Relaxed crystal structures

Sc2VTe5 (R-3m), relaxed in r2SCAN+rVV10:
{"group": "R-3m", "cell": {"a": 4.005, "c": 50.363}, "sites": [["Sc", "6c", 0, 0, 0.2049], ["V", "3a", 0, 0, 0], ["Te", "3b", 0, 0, 0.5], ["Te", "6c", 0, 0, 0.0967], ["Te", "6c", 0, 0, 0.3031]]}

Sc2VTe5 (C2/m), relaxed in r2SCAN+rVV10:
{"group": "C2/m", "cell": {"a": 6.96, "b": 20.193, "c": 6.462, "beta": 89.44}, "sites": [["V", "2a", 0, 0, 0], ["V", "2c", 0, 0, 0.5], ["Sc", "4g", 0, 0.2047, 0], ["Sc", "4g", 0, 0.3973, 0], ["Te", "4i", 0.3238, 0, 0.2546], ["Te", "8j", 0.3275, 0.1979, 0.2656], ["Te", "8j", 0.3412, 0.4039, 0.2564]]}

Sc2VTe5 (C2/m), relaxed in r2SCAN+rVV10:
{"group": "C2/m", "cell": {"a": 6.831, "b": 19.724, "c": 7.21, "beta": 109.62}, "sites": [["Sc", "2a", 0, 0, 0], ["Sc", "2d", 0.5, 0, 0.5], ["V", "4g", 0, 0.2102, 0], ["Sc", "4g", 0, 0.3972, 0], ["Te", "4i", 0.7592, 0, 0.2592], ["Te", "8j", 0.766, 0.2039, 0.2474], ["Te", "8j", 0.7468, 0.3947, 0.25]]}

Sc2VTe5 (P-1), relaxed in r2SCAN+rVV10:
{"group": "P-1", "cell": {"a": 6.946, "b": 10.566, "c": 7.755, "alpha": 118.31, "beta": 91.02, "gamma": 108.86}, "sites": [["Sc", "1a", 0, 0, 0], ["Sc", "1f", 0.5, 0, 0.5], ["Sc", "2i", 0.2099, 0.4031, 0.0044], ["V", "2i", 0.3791, 0.7856, -0.01], ["Te", "2i", 0.3985, 0.0948, 0.2316], ["Te", "2i", 0.5925, 0.4917, 0.2552], ["Te", "2i", 0.7734, 0.8958, 0.2473], ["Te", "2i", 0.9824, 0.301, 0.2532], ["Te", "2i", 0.1807, 0.7002, 0.2543]]}

Sc2VTe5 (C2/c), relaxed in r2SCAN+rVV10:
{"group": "C2/c", "cell": {"a": 17.317, "b": 7.177, "c": 7.349, "beta": 88.09}, "sites": [["Sc", "8f", 0.058, 0.2622, 0.0462], ["V", "4d", 0.25, 0.25, 0.5], ["Te", "8f", 0.1025, 0.3835, 0.4032], ["Te", "4e", 0, 0.9409, 0.25], ["Te", "8f", 0.2067, 0.1277, 0.8881]]}

Sc2VTe5 (P-3m1), relaxed in r2SCAN+rVV10:
{"group": "P-3m1", "cell": {"a": 7.941, "c": 33.265}, "sites": [["Sc", "1a", 0, 0, 0], ["Sc", "3e", 0.5, 0, 0], ["Te", "2d", "1/3", "2/3", 0.0521], ["Te", "6i", 0.8365, 0.1635, 0.0535], ["Sc", "2d", "2/3", "1/3", 0.1038], ["Te", "2c", 0, 0, 0.1572], ["Te", "6i", 0.4974, 0.5026, 0.1553], ["Sc", "2d", "1/3", "2/3", 0.2077], ["Sc", "6i", 0.8327, 0.1673, 0.2087], ["Te", "2d", "2/3", "1/3", 0.2615], ["Te", "6i", 0.1704, 0.8296, 0.2619], ["Sc", "2c", 0, 0, 0.3102], ["Te", "2d", "1/3", "2/3", 0.3555], ["Te", "6i", 0.8324, 0.1676, 0.3654], ["V", "2c", 0, 0, 0.4113], ["V", "6i", 0.4813, 0.5187, 0.4082], ["Te", "2d", "2/3", "1/3", 0.4477], ["Te", "6i", 0.1695, 0.8305, 0.4576]]}

Sc2VTe5 (C2/m), relaxed in r2SCAN+rVV10:
{"group": "C2/m", "cell": {"a": 7.087, "b": 12.249, "c": 26.506, "beta": 94.9}, "sites": [["V", "2a", 0, 0, 0], ["Te", "4i", 0.3425, 0, 0.0587], ["Te", "8j", 0.3573, 0.3381, 0.0588], ["V", "4i", 0.0397, 0, 0.1216], ["Sc", "8j", 0.0389, 0.3336, 0.1207], ["Te", "4i", 0.7347, 0, 0.1829], ["Te", "8j", 0.7211, 0.3372, 0.1828], ["V", "4i", 0.0779, 0, 0.2398], ["Te", "4i", 0.4316, 0, 0.2994], ["Te", "8j", 0.4373, 0.3357, 0.3028], ["Sc", "4i", 0.1332, 0, 0.3672], ["Sc", "8j", 0.1165, 0.3368, 0.3634], ["Te", "4i", 0.8059, 0, 0.4302], ["Te", "8j", 0.813, 0.331, 0.4321], ["Te", "2d", 0.5, 0, 0.5]]}

Sc2VTe5 (C2/m), relaxed in r2SCAN+rVV10:
{"group": "C2/m", "cell": {"a": 11.575, "b": 8.313, "c": 9.658, "beta": 101.24}, "sites": [["Sc", "4e", 0.25, 0.25, 0], ["Sc", "4i", 0.0378, 0, 0.2025], ["V", "4i", 0.2475, 0, 0.5013], ["Te", "4g", 0, 0.2588, 0], ["Te", "4i", 0.2901, 0, 0.2191], ["Te", "4i", 0.7908, 0, 0.2178], ["Te", "8j", 0.0888, 0.2511, 0.4193]]}

Sc2VTe5 (C2), relaxed in r2SCAN+rVV10:
{"group": "C2", "cell": {"a": 11.524, "b": 8.216, "c": 47.831, "beta": 92.14}, "sites": [["Sc", "4c", 0.25, 0.25, 0.0003], ["Sc", "4c", 0.0066, 0, 0.0427], ["Sc", "4c", 0.2635, 0.25, 0.0869], ["Sc", "4c", 0.0201, 0, 0.1292], ["Sc", "4c", 0.5202, 0, 0.1298], ["Sc", "4c", 0.2768, 0.2501, 0.1726], ["Sc", "4c", 0.5338, -0.0001, 0.216], ["Sc", "4c", 0.2896, 0.2492, 0.2598], ["Sc", "4c", 0.7897, 0.2505, 0.2601], ["Sc", "4c", 0.5515, -0.0004, 0.2991], ["V", "4c", 0.2283, -0.0005, 0.3589], ["V", "4c", 0.7246, -0.0002, 0.3588], ["V", "4c", 0.4889, 0.25, 0.4295], ["V", "4c", 0.9889, 0.2498, 0.4295], ["V", "4c", 0.25, -0.0003, 0.5], ["Te", "2a", 0, 0.253, 0], ["Te", "2a", 0, 0.7471, 0], ["Te", "4c", 0.2587, 0.0001, 0.0431], ["Te", "4c", 0.7547, -0.0001, 0.0431], ["Te", "4c", 0.0115, 0.2501, 0.0864], ["Te", "4c", 0.5154, 0.2499, 0.0864], ["Te", "4c", 0.2702, -0.0025, 0.1298], ["Te", "4c", 0.7702, 0.0026, 0.1298], ["Te", "4c", 0.0249, 0.2498, 0.1725], ["Te", "4c", 0.5288, 0.2502, 0.1725], ["Te", "4c", 0.282, -0.0003, 0.2166], ["Te", "4c", 0.7858, -0.0003, 0.2167], ["Te", "4c", 0.0391, 0.2431, 0.2578], ["Te", "4c", 0.5408, 0.2565, 0.2578], ["Te", "4c", 0.3029, -0.0006, 0.3035], ["Te", "4c", 0.8027, 0.0001, 0.3033], ["Te", "4c", 0.0728, 0.2463, 0.3419], ["Te", "4c", 0.5725, 0.2522, 0.342], ["Te", "4c", 0.3784, 0.2499, 0.3767], ["Te", "4c", 0.8788, 0.25, 0.3766], ["Te", "4c", 0.136, -0.0004, 0.4116], ["Te", "4c", 0.6358, -0.0003, 0.4117], ["Te", "4c", 0.3426, -0.0002, 0.4473], ["Te", "4c", 0.8423, -0.0001, 0.4474], ["Te", "4c", 0.0978, 0.2497, 0.4821], ["Te", "4c", 0.5977, 0.2497, 0.4821]]}

Sc2VTe5 (C2/m), relaxed in HSE06+D3:
{"group": "C2/m", "cell": {"a": 11.344, "b": 8.167, "c": 9.506, "beta": 101.56}, "sites": [["Sc", "4e", 0.25, 0.25, 0], ["Sc", "4i", 0.0382, 0, 0.2002], ["V", "4i", 0.2474, 0, 0.5012], ["Te", "4g", 0, 0.2646, 0], ["Te", "4i", 0.2943, 0, 0.2215], ["Te", "4i", 0.7911, 0, 0.2193], ["Te", "8j", 0.0852, 0.2535, 0.4163]]}

Sc2VTe5 (C2/m), relaxed in HSE06+D3:
{"group": "C2/m", "cell": {"a": 6.742, "b": 19.767, "c": 6.323, "beta": 89.23}, "sites": [["V", "2a", 0, 0, 0], ["V", "2c", 0, 0, 0.5], ["Sc", "4g", 0, 0.205, 0], ["Sc", "4g", 0, 0.3966, 0], ["Te", "4i", 0.3312, 0, 0.2595], ["Te", "8j", 0.3258, 0.1978, 0.2776], ["Te", "8j", 0.3391, 0.4016, 0.2629]]}

Sc2VTe5 (Pc), relaxed in r2SCAN+rVV10:
{"group": "Pc", "cell": {"a": 7.094, "b": 19.064, "c": 7.083, "beta": 108.82}, "sites": [["Sc", "2a", 0, 0.0533, 0], ["Sc", "2a", 0.0022, 0.1637, 0.5001], ["Sc", "2a", 0.5007, 0.1649, 0.9985], ["Sc", "2a", 0.9957, 0.2617, 0.0052], ["V", "2a", 0.3297, 0.4123, 0.6702], ["V", "2a", 0.8383, 0.4112, 0.1736], ["Te", "2a", 0.2367, 0.3688, 0.271], ["Te", "2a", 0.2448, 0.2734, 0.755], ["Te", "2a", 0.2524, 0.0561, 0.7487], ["Te", "2a", 0.2573, 0.1581, 0.2546], ["Te", "2a", 0.4354, 0.4554, 0.0683], ["Te", "2a", 0.7295, 0.3697, 0.7705], ["Te", "2a", 0.744, 0.1583, 0.7449], ["Te", "2a", 0.7453, 0.2725, 0.2561], ["Te", "2a", 0.7484, 0.0563, 0.252], ["Te", "2a", 0.9348, 0.4556, 0.5746]]}
